Relaxed point defects in Y2HfO5 (Cmcm)

Each is one defect in a periodic cell, named by the atoms that it adds and removes. Nearby atoms may have rearranged, and its site needn't be the most stable one. Unless it was free, the lattice is the bulk crystal's, which may come from another functional.

One interstitial Fe atom (FeHf10O50Y20, atomic moments summing to 2.4 μB), loosely relaxed in r2SCAN:
81
Lattice="0 0 -10.8348 0 11.1871 0 10.2271 5.5936 0" pbc="T T T"
Y 10.181 7.146 -10.132
Y 2.131 7.168 -10.073
Y 6.058 7.152 -10.067
Y 8.216 12.74 -10.135
Y 4.08 12.75 -10.136
O 4.089 8.109 -9.986
O 2.014 2.331 -9.887
O 0.039 7.915 -9.864
O 8.137 7.929 -9.872
O 6.143 13.503 -9.88
O 8.229 10.645 -9.552
O 10.219 16.231 -9.551
O 2.297 5.037 -9.471
O 6.23 5.014 -9.53
O 4.089 10.691 -9.535
Hf 6.172 3.528 -8.166
O 4.088 2.904 -8.139
Hf 2.014 3.502 -8.126
O 10.205 8.563 -8.129
O 2.05 8.664 -8.122
O 6.128 8.67 -8.126
Hf 0.02 9.217 -8.131
Hf 4.088 9.25 -8.131
Hf 8.157 9.221 -8.134
O 8.198 14.149 -8.127
Fe 4.044 5.379 -8.001
O 5.763 5.041 -6.784
O 2.176 5.018 -6.741
O 8.201 10.641 -6.71
O 4.097 10.679 -6.71
O 10.169 16.233 -6.706
O 2.033 2.314 -6.379
O 0.03 7.925 -6.386
O 8.149 7.921 -6.396
O 6.161 13.541 -6.375
O 4.085 8.07 -6.27
Y 2.098 7.171 -6.168
Y 6.069 7.18 -6.187
Y 10.194 7.145 -6.125
Y 8.209 12.744 -6.134
Y 4.102 12.751 -6.129
Y 2.043 4.044 -4.693
Y 6.119 4.046 -4.712
Y 0.003 9.621 -4.695
Y 8.169 9.617 -4.703
Y 4.083 9.654 -4.666
O 4.084 3.279 -4.466
O 10.224 8.842 -4.473
O 8.175 14.44 -4.479
O 2.036 8.859 -4.434
O 6.132 8.859 -4.445
O 6.187 6.149 -4.17
O 0.02 0.546 -4.122
O 2.049 6.145 -4.143
O 8.181 11.73 -4.129
O 4.096 11.776 -4.118
Hf 0 1.981 -2.708
O 2.043 2.651 -2.701
Hf 2.044 7.57 -2.707
Hf 6.134 7.568 -2.716
O 4.088 8.189 -2.719
O 8.193 8.198 -2.713
Hf 4.09 13.204 -2.711
Hf 8.179 13.166 -2.717
O 6.135 13.842 -2.726
O 10.211 13.787 -2.716
O 6.075 6.149 -1.282
O 10.215 6.136 -1.301
O 2.023 6.151 -1.258
O 8.159 11.73 -1.304
O 4.083 11.777 -1.308
O 4.097 3.285 -0.954
O 2.047 8.863 -0.993
O 6.136 8.858 -1
O 8.189 14.428 -0.958
O 0 3.253 -0.948
Y 4.094 9.659 -0.76
Y 2.055 4.046 -0.712
Y 6.151 4.048 -0.734
Y 0.014 9.616 -0.721
Y 8.166 9.616 -0.725

One interstitial Fe atom (FeHf10O50Y20, charge -2, atomic moments summing to 3.4 μB), loosely relaxed in r2SCAN:
81
Lattice="0 0 -10.8348 0 11.1871 0 10.2271 5.5936 0" pbc="T T T"
Y 6.067 7.136 -10.081
Y 10.204 7.156 -10.114
Y 8.212 12.731 -10.089
Y 4.107 12.821 -10.097
Y 2.077 7.038 -10.037
O 2.046 2.382 -9.872
O 0.041 7.946 -9.883
O 8.139 7.926 -9.905
O 4.078 8.094 -9.94
O 6.166 13.552 -9.832
O 1.245 4.981 -9.682
O 6.503 5.027 -9.58
O 0.008 10.646 -9.534
O 8.075 10.628 -9.545
O 4.077 10.729 -9.526
Hf 1.91 3.764 -8.198
Fe 4.095 5.428 -8.185
O 4.104 3.207 -8.119
Hf 6.28 3.718 -8.063
O 10.124 8.48 -8.137
O 2.064 8.612 -8.118
O 6.116 8.612 -8.141
Hf 0.048 9.202 -8.124
Hf 8.138 9.2 -8.133
Hf 4.09 9.261 -8.129
O 8.28 14.073 -8.118
O 1.622 5.028 -6.657
O 0.094 10.632 -6.713
O 8.175 10.642 -6.721
O 4.097 10.73 -6.734
O 6.866 4.977 -6.585
O 2.02 2.379 -6.426
O 0.045 7.93 -6.355
O 8.136 7.94 -6.373
O 6.144 13.552 -6.372
O 4.102 8.098 -6.316
Y 2.114 7.125 -6.186
Y 6.097 7.054 -6.217
Y 10.204 7.147 -6.174
Y 4.07 12.822 -6.161
Y 8.215 12.741 -6.135
Y 2.003 4.032 -4.715
Y 6.198 4.029 -4.676
Y 0.031 9.605 -4.715
Y 8.153 9.592 -4.723
Y 4.101 9.663 -4.712
O 4.092 3.291 -4.462
O 10.202 8.813 -4.457
O 2.063 8.853 -4.436
O 6.127 8.863 -4.431
O 8.224 14.392 -4.421
O 2.092 6.135 -4.125
O 6.004 6.139 -4.148
O 10.204 6.117 -4.141
O 8.186 11.702 -4.116
O 4.074 11.792 -4.142
O 2.029 2.611 -2.716
Hf 10.201 7.539 -2.722
Hf 2.081 7.57 -2.701
Hf 6.104 7.568 -2.723
O 0.02 8.154 -2.697
O 4.092 8.235 -2.711
O 8.162 8.153 -2.725
Hf 8.211 13.135 -2.698
Hf 4.09 13.207 -2.711
O 6.153 13.797 -2.706
O 0.004 0.518 -1.301
O 2.171 6.139 -1.279
O 6.098 6.133 -1.298
O 8.211 11.71 -1.283
O 4.101 11.791 -1.281
O 4.091 3.284 -0.964
O 10.188 8.797 -1.001
O 2.053 8.866 -0.994
O 6.12 8.854 -0.988
O 8.203 14.408 -0.961
Y 1.985 4.035 -0.736
Y 6.17 4.033 -0.703
Y 0.028 9.597 -0.699
Y 8.154 9.602 -0.708
Y 4.078 9.663 -0.711

One interstitial Fe atom (FeHf10O50Y20, charge -4, atomic moments summing to 1.9 μB), loosely relaxed in r2SCAN:
81
Lattice="0 0 -10.8348 0 11.1871 0 10.2271 5.5936 0" pbc="T T T"
Y 4.131 12.705 -10.154
O 6.159 13.371 -10.216
Y 10.223 7.197 -10.099
Y 8.204 12.763 -10.097
O 2.065 2.368 -9.956
Y 2.086 7.022 -10
Y 6.074 7.037 -9.999
O 0.1 7.972 -9.954
O 8.124 7.916 -9.907
O 4.083 8.004 -9.939
O 1.51 4.952 -9.67
O 6.452 4.933 -9.61
O 8.143 10.63 -9.559
O 4.075 10.617 -9.53
O 10.211 16.262 -9.548
O 4.106 2.643 -8.224
Hf 2.273 3.732 -8.212
O 10.113 8.47 -8.15
O 8.411 13.917 -8.172
O 2.036 8.585 -8.1
O 6.127 8.603 -8.121
Hf 0.007 9.205 -8.144
Hf 4.094 9.172 -8.125
Hf 8.166 9.206 -8.134
Hf 5.692 4.138 -7.921
Fe 3.823 5.695 -7.423
O 1.858 5.19 -6.78
O 4.109 10.63 -6.719
O 0.127 10.673 -6.729
O 8.143 10.682 -6.743
O 6.968 5.013 -6.583
O 2.057 2.451 -6.423
O 4.057 7.945 -6.338
O 8.166 7.986 -6.35
O 10.205 13.616 -6.282
O 6.067 13.655 -6.349
Y 0.003 1.613 -6.212
Y 6.136 7.013 -6.172
Y 4.09 12.767 -6.175
Y 8.114 12.841 -6.217
Y 1.979 7.247 -6.041
Y 2.106 4.084 -4.79
Y 6.111 4.06 -4.706
Y 4.116 9.623 -4.706
Y 8.17 9.644 -4.738
Y 10.193 15.267 -4.704
O 0.019 3.301 -4.489
O 4.067 3.206 -4.373
O 2.041 8.912 -4.399
O 6.14 8.875 -4.421
O 8.181 14.45 -4.412
O 10.193 6.185 -4.166
O 8.16 11.749 -4.17
O 1.964 6.154 -4.077
O 6.103 6.15 -4.08
O 4.09 11.719 -4.149
O 2.016 2.596 -2.733
Hf 2.051 7.589 -2.661
Hf 6.134 7.574 -2.683
Hf 10.221 7.59 -2.739
O 0.019 8.192 -2.714
O 4.092 8.199 -2.716
O 8.181 8.201 -2.731
Hf 8.198 13.148 -2.728
Hf 4.084 13.154 -2.714
O 6.144 13.727 -2.714
O 0.013 0.557 -1.325
O 6.084 6.15 -1.258
O 2.188 6.155 -1.26
O 4.017 11.683 -1.338
O 8.284 11.702 -1.331
O 4.072 3.263 -1.022
O 10.19 8.836 -0.997
O 2.055 8.878 -0.993
O 6.132 8.875 -0.986
O 8.233 14.448 -1.02
Y 2.005 4.017 -0.77
Y 6.17 3.966 -0.73
Y 0.027 9.629 -0.71
Y 4.091 9.599 -0.711
Y 8.156 9.616 -0.704

One interstitial Fe atom (FeHf10O50Y20, charge -3, atomic moments summing to 1.4 μB), loosely relaxed in r2SCAN:
81
Lattice="0 0 -10.8348 0 11.1871 0 10.2271 5.5936 0" pbc="T T T"
Y 4.122 12.706 -10.152
Y 2.043 7.089 -10.078
Y 10.218 7.186 -10.097
Y 8.175 12.78 -10.087
O 6.129 13.447 -10.12
Y 6.093 7.038 -9.995
O 0.061 7.979 -9.966
O 2.059 2.373 -9.947
O 8.138 7.926 -9.889
O 4.073 7.963 -9.909
O 6.551 4.942 -9.623
O 1.635 5.001 -9.63
O 8.149 10.644 -9.557
O 4.067 10.611 -9.538
O 0.005 10.663 -9.547
O 4.083 2.637 -8.193
Hf 2.253 3.672 -8.203
O 8.398 13.94 -8.16
O 2.034 8.533 -8.115
O 10.16 8.514 -8.145
O 6.131 8.636 -8.125
Hf 0.004 9.198 -8.142
Hf 4.098 9.173 -8.128
Hf 8.182 9.223 -8.135
Hf 5.749 4.105 -7.991
Fe 3.877 5.709 -7.521
O 2.036 5.178 -6.768
O 4.095 10.617 -6.716
O 0.112 10.668 -6.731
O 8.158 10.684 -6.736
O 6.901 5 -6.571
O 2.055 2.448 -6.396
O 4.054 7.915 -6.362
O 8.171 7.979 -6.368
O 6.067 13.64 -6.339
O 10.208 13.607 -6.283
Y 0 1.606 -6.207
Y 6.149 7.03 -6.19
Y 4.093 12.748 -6.165
Y 8.118 12.835 -6.213
Y 1.979 7.243 -6.046
Y 6.14 4.041 -4.691
Y 2.066 4.061 -4.74
Y 4.111 9.616 -4.706
Y 8.159 9.644 -4.737
Y 10.194 15.266 -4.705
O 0 3.297 -4.484
O 4.067 3.236 -4.41
O 2.038 8.902 -4.409
O 6.134 8.86 -4.438
O 8.186 14.449 -4.409
O 10.191 6.186 -4.162
O 8.156 11.745 -4.164
O 6.058 6.144 -4.098
O 1.979 6.153 -4.093
O 4.084 11.718 -4.145
O 2.013 2.61 -2.742
Hf 2.042 7.59 -2.679
Hf 6.118 7.563 -2.689
Hf 10.204 7.589 -2.732
O 0.016 8.193 -2.713
O 4.083 8.208 -2.711
O 8.168 8.193 -2.725
Hf 8.196 13.142 -2.723
Hf 4.08 13.16 -2.722
O 6.136 13.738 -2.719
O 0.003 0.564 -1.317
O 2.132 6.148 -1.286
O 6.065 6.148 -1.261
O 4.039 11.688 -1.341
O 8.241 11.71 -1.318
O 4.067 3.256 -1.02
O 10.192 8.844 -0.987
O 2.046 8.855 -0.972
O 6.126 8.857 -0.969
O 8.214 14.445 -1.02
Y 2.009 4.023 -0.758
Y 6.161 3.982 -0.738
Y 0.007 9.637 -0.716
Y 4.091 9.597 -0.709
Y 8.151 9.621 -0.703

One interstitial Fe atom (FeHf10O50Y20, charge -1, atomic moments summing to 2.9 μB), relaxed in r2SCAN:
81
Lattice="0 0 -10.8348 0 11.1871 0 10.2271 5.5936 0" pbc="T T T"
Y 10.175 7.128 -10.135
Y 8.224 12.726 -10.132
Y 4.088 12.773 -10.138
Y 2.124 7.107 -10.038
Y 6.051 7.104 -10.031
O 4.088 8.095 -9.965
O 2.017 2.312 -9.911
O 0.049 7.917 -9.883
O 8.127 7.92 -9.881
O 6.155 13.506 -9.91
O 1.741 4.987 -9.596
O 6.465 4.988 -9.604
O 4.088 10.704 -9.556
O 0.016 10.627 -9.548
O 8.164 10.631 -9.547
O 4.081 3.029 -8.172
Hf 1.963 3.57 -8.191
Hf 6.205 3.587 -8.191
O 10.174 8.504 -8.143
O 2.059 8.637 -8.126
O 6.12 8.644 -8.124
Hf 0.032 9.196 -8.132
Hf 8.144 9.199 -8.131
Hf 4.089 9.27 -8.129
O 8.229 14.102 -8.141
Fe 4.109 5.327 -7.449
O 2.037 5.028 -6.761
O 6.181 5.035 -6.751
O 8.205 10.631 -6.716
O 4.089 10.751 -6.745
O 10.207 16.221 -6.716
O 2.011 2.348 -6.4
O 0.045 7.923 -6.379
O 8.134 7.927 -6.377
O 6.161 13.539 -6.404
O 4.088 8.207 -6.276
Y 10.187 7.14 -6.15
Y 8.214 12.738 -6.154
Y 4.089 12.81 -6.166
Y 2.154 7.176 -6.149
Y 6.026 7.18 -6.143
Y 2.03 4.05 -4.719
Y 6.151 4.051 -4.718
Y 0.014 9.605 -4.707
Y 8.166 9.608 -4.706
Y 4.089 9.711 -4.666
O 4.089 3.309 -4.46
O 10.217 8.83 -4.474
O 8.19 14.423 -4.474
O 2.057 8.877 -4.427
O 6.122 8.879 -4.425
O 0.006 0.532 -4.137
O 2.025 6.146 -4.131
O 6.152 6.148 -4.124
O 8.171 11.721 -4.139
O 4.087 11.824 -4.149
O 2.032 2.63 -2.726
Hf 2.065 7.574 -2.7
Hf 6.113 7.576 -2.695
Hf 10.21 7.558 -2.723
O 0.002 8.18 -2.716
O 4.088 8.223 -2.715
O 8.176 8.181 -2.715
Hf 4.09 13.217 -2.717
Hf 8.196 13.15 -2.723
O 6.147 13.816 -2.726
O 10.204 6.118 -1.312
O 2.137 6.152 -1.271
O 6.032 6.155 -1.267
O 8.199 11.712 -1.311
O 4.088 11.779 -1.323
O 4.089 3.293 -0.958
O 10.2 8.815 -0.977
O 2.049 8.859 -0.984
O 6.129 8.862 -0.982
O 8.205 14.41 -0.979
Y 2.006 4.041 -0.754
Y 6.172 4.042 -0.756
Y 0.022 9.601 -0.716
Y 8.156 9.603 -0.715
Y 4.089 9.656 -0.737

One interstitial Fe atom (FeHf10O50Y20, charge +1, atomic moments summing to 2.9 μB), loosely relaxed in r2SCAN:
81
Lattice="0 0 -10.8348 0 11.1871 0 10.2271 5.5936 0" pbc="T T T"
Y 2.045 7.157 -10.151
Y 10.213 7.213 -10.163
Y 4.104 12.809 -10.164
Y 6.139 7.15 -10.135
Y 8.177 12.743 -10.135
O 2.045 2.363 -9.917
O 8.176 7.939 -9.899
O 0.001 7.963 -9.869
O 4.088 7.965 -9.869
O 6.141 13.534 -9.9
O 6.15 5.045 -9.554
O 2.045 5.062 -9.557
O 8.168 10.638 -9.553
O 0.149 10.677 -9.509
O 3.94 10.68 -9.51
Fe 2.046 10.555 -9.145
O 0.005 2.982 -8.152
O 4.084 2.983 -8.153
Hf 2.044 3.624 -8.144
Hf 6.114 3.615 -8.138
O 6.168 8.549 -8.133
O 2.044 8.713 -8.117
Hf 4.171 9.145 -8.071
Hf 8.202 9.208 -8.137
O 8.147 14.141 -8.132
Hf 10.144 14.738 -8.071
O 2.044 5.041 -6.723
O 6.133 5.032 -6.718
O 4.183 10.611 -6.713
O 8.183 10.625 -6.718
O 10.136 16.204 -6.712
O 2.044 2.337 -6.4
O 4.101 7.893 -6.4
O 8.199 7.925 -6.39
O 6.117 13.518 -6.39
O 10.215 13.485 -6.399
Y 0.004 1.543 -6.151
Y 4.084 12.732 -6.152
Y 2.045 7.129 -6.122
Y 6.173 7.125 -6.13
Y 8.143 12.719 -6.13
Y 2.045 4.004 -4.715
Y 6.132 4.012 -4.71
Y 4.099 9.615 -4.694
Y 8.186 9.605 -4.71
Y 10.217 15.208 -4.694
O 0.002 3.226 -4.472
O 4.089 3.228 -4.473
O 2.045 8.824 -4.488
O 6.138 8.823 -4.474
O 8.179 14.416 -4.473
O 0.023 0.527 -4.134
O 2.046 6.122 -4.139
O 6.147 6.119 -4.126
O 4.065 11.715 -4.135
O 8.17 11.712 -4.126
Hf 0 1.964 -2.729
O 2.045 2.599 -2.716
Hf 2.045 7.569 -2.734
Hf 6.148 7.558 -2.723
O 4.092 8.211 -2.721
O 8.182 8.194 -2.719
Hf 4.091 13.152 -2.73
Hf 8.17 13.151 -2.723
O 6.136 13.786 -2.719
O 10.226 13.803 -2.721
O 6.129 6.14 -1.301
O 10.197 6.13 -1.297
O 2.044 6.151 -1.303
O 4.121 11.724 -1.298
O 8.188 11.733 -1.301
O 4.092 3.255 -0.983
O 2.045 8.839 -1.005
O 6.131 8.843 -0.972
O 10.225 8.847 -0.983
O 8.186 14.437 -0.972
Y 4.095 9.614 -0.766
Y 10.222 15.206 -0.765
Y 2.045 4.042 -0.749
Y 6.144 4.036 -0.741
Y 8.174 9.629 -0.74

One interstitial Fe atom (FeHf10O50Y20, charge +3, atomic moments summing to 4.8 μB), loosely relaxed in r2SCAN:
81
Lattice="0 0 -10.8348 0 11.1871 0 10.2271 5.5936 0" pbc="T T T"
Y 0.001 1.603 -10.158
Y 6.175 7.135 -10.156
Y 8.127 12.728 -10.156
Y 4.074 12.79 -10.159
Y 2.037 7.14 -10.149
O 2.038 2.34 -9.864
O 8.191 7.923 -9.87
O 6.11 13.517 -9.87
O 4.102 7.953 -9.828
O 10.199 13.546 -9.829
O 6.131 5.044 -9.555
O 2.037 5.058 -9.559
O 8.172 10.638 -9.555
O 0.469 10.662 -9.416
O 3.604 10.662 -9.417
O 0.015 2.981 -8.129
O 4.059 2.983 -8.129
Hf 6.059 3.634 -8.129
Hf 2.037 3.651 -8.129
O 6.183 8.627 -8.129
O 2.037 8.7 -8.129
Hf 4.236 9.072 -8.129
Hf 8.242 9.228 -8.129
Fe 2.037 10.711 -8.129
O 8.118 14.218 -8.129
Hf 10.064 14.665 -8.129
O 0.469 10.662 -6.842
O 3.605 10.662 -6.842
O 6.131 5.044 -6.703
O 2.037 5.058 -6.699
O 8.172 10.638 -6.703
O 2.037 2.34 -6.394
O 8.191 7.923 -6.388
O 4.102 7.953 -6.43
O 6.11 13.517 -6.388
O 10.199 13.546 -6.43
Y 0.001 1.602 -6.1
Y 2.037 7.14 -6.11
Y 6.175 7.134 -6.103
Y 8.127 12.728 -6.103
Y 4.075 12.79 -6.099
Y 2.038 4.022 -4.682
Y 6.131 4.029 -4.687
Y 0.017 9.612 -4.672
Y 4.059 9.613 -4.671
Y 8.172 9.625 -4.686
O 4.08 3.225 -4.454
O 2.038 8.81 -4.477
O 6.111 8.845 -4.481
O 10.223 8.817 -4.454
O 8.193 14.44 -4.481
O 2.038 6.136 -4.128
O 6.12 6.141 -4.119
O 10.17 6.11 -4.148
O 4.133 11.704 -4.148
O 8.183 11.736 -4.118
O 2.038 2.56 -2.712
Hf 10.207 7.544 -2.712
Hf 2.038 7.563 -2.712
Hf 6.139 7.576 -2.712
O 8.164 8.202 -2.712
O 0.009 8.263 -2.712
O 4.067 8.262 -2.712
Hf 4.097 13.138 -2.712
Hf 8.165 13.17 -2.712
O 6.139 13.795 -2.711
O 2.037 6.136 -1.296
O 6.119 6.141 -1.305
O 10.17 6.11 -1.276
O 4.133 11.704 -1.276
O 8.183 11.736 -1.305
O 4.081 3.225 -0.97
O 10.223 8.817 -0.97
O 2.038 8.81 -0.947
O 6.111 8.845 -0.943
O 8.192 14.44 -0.943
Y 0.017 9.613 -0.752
Y 4.059 9.613 -0.753
Y 2.038 4.022 -0.743
Y 6.131 4.03 -0.736
Y 8.172 9.624 -0.738
